Relaxed crystal structures

Ca2Zn3Ge (P6/mmm), relaxed in r2SCAN:
{"group": "P6/mmm", "cell": {"a": 8.862, "c": 3.69}, "sites": [["Ca", "1a", 0, 0, 0], ["Ca", "3f", 0.5, 0, 0], ["Ge", "2d", "1/3", "2/3", 0.5], ["Zn", "6m", 0.1655, 0.331, 0.5]]}

Ca3Zn5Ge (Ima2), relaxed in r2SCAN:
{"group": "Ima2", "cell": {"a": 13.294, "b": 7.682, "c": 7.241}, "sites": [["Ca", "4b", 0.25, 0.2946, 0.25], ["Ca", "8c", 0.5872, 0.2965, 0.247], ["Ge", "4b", 0.25, 0.9154, 0.0503], ["Zn", "4b", 0.25, 0.9249, 0.4284], ["Zn", "8c", 0.5811, 0.912, 0.0547], ["Zn", "8c", 0.5798, 0.9091, 0.4471]]}

Ca3Zn5Ge (Ima2), relaxed in PBEsol:
{"group": "Ima2", "cell": {"a": 13.212, "b": 7.607, "c": 7.158}, "sites": [["Ca", "4b", 0.25, 0.2956, 0.25], ["Ca", "8c", 0.5867, 0.2983, 0.247], ["Ge", "4b", 0.25, 0.9142, 0.051], ["Zn", "4b", 0.25, 0.9229, 0.4291], ["Zn", "8c", 0.5813, 0.9119, 0.0559], ["Zn", "8c", 0.5804, 0.9093, 0.4451]]}

Ca3Zn5Ge (Imm2), relaxed in r2SCAN:
{"group": "Imm2", "cell": {"a": 13.418, "b": 7.238, "c": 7.618}, "sites": [["Ca", "2a", 0, 0, 0.55], ["Ca", "2b", 0, 0.5, 0.4697], ["Ca", "4c", 0.3317, 0, 0.5512], ["Ca", "4c", 0.3361, 0.5, 0.4643], ["Ge", "4d", 0, 0.1985, 0.1721], ["Zn", "4d", 0, 0.3103, 0.8387], ["Zn", "8e", 0.3326, 0.1946, 0.1723], ["Zn", "8e", 0.3305, 0.2996, 0.847]]}

Ca3Zn5Ge (C2/m), relaxed in r2SCAN:
{"group": "I2/m", "cell": {"a": 7.632, "b": 13.397, "c": 7.245, "beta": 88.79}, "sites": [["Ca", "4i", 0.5501, 0, 0.2544], ["Ca", "8j", 0.5462, 0.3356, 0.2474], ["Ge", "4i", 0.1668, 0, 0.0605], ["Zn", "4i", 0.1681, 0, 0.4353], ["Zn", "8j", 0.1602, 0.3308, 0.0556], ["Zn", "8j", 0.1636, 0.332, 0.4432]]}

Ca3Zn5Ge (Ima2), relaxed in r2SCAN:
{"group": "Ima2", "cell": {"a": 4.407, "b": 23.155, "c": 7.246}, "sites": [["Ca", "4b", 0.25, 0.0975, 0.2497], ["Ca", "4b", 0.25, 0.431, 0.2547], ["Ca", "4b", 0.25, 0.7653, 0.25], ["Ge", "4b", 0.25, 0.6353, 0.0501], ["Zn", "4b", 0.25, 0.3051, 0.0607], ["Zn", "4b", 0.25, 0.9726, 0.0553], ["Zn", "4b", 0.25, 0.6396, 0.4377], ["Zn", "4b", 0.25, 0.3015, 0.4523], ["Zn", "4b", 0.25, 0.974, 0.4455]]}

BaZn3Ge (I4mm), relaxed in r2SCAN:
{"group": "I4mm", "cell": {"a": 4.424, "c": 11.002}, "sites": [["Ba", "2a", 0, 0, 0], ["Zn", "4b", 0, 0.5, 0.2502], ["Ge", "2a", 0, 0, 0.3803], ["Zn", "2a", 0, 0, 0.6246]]}
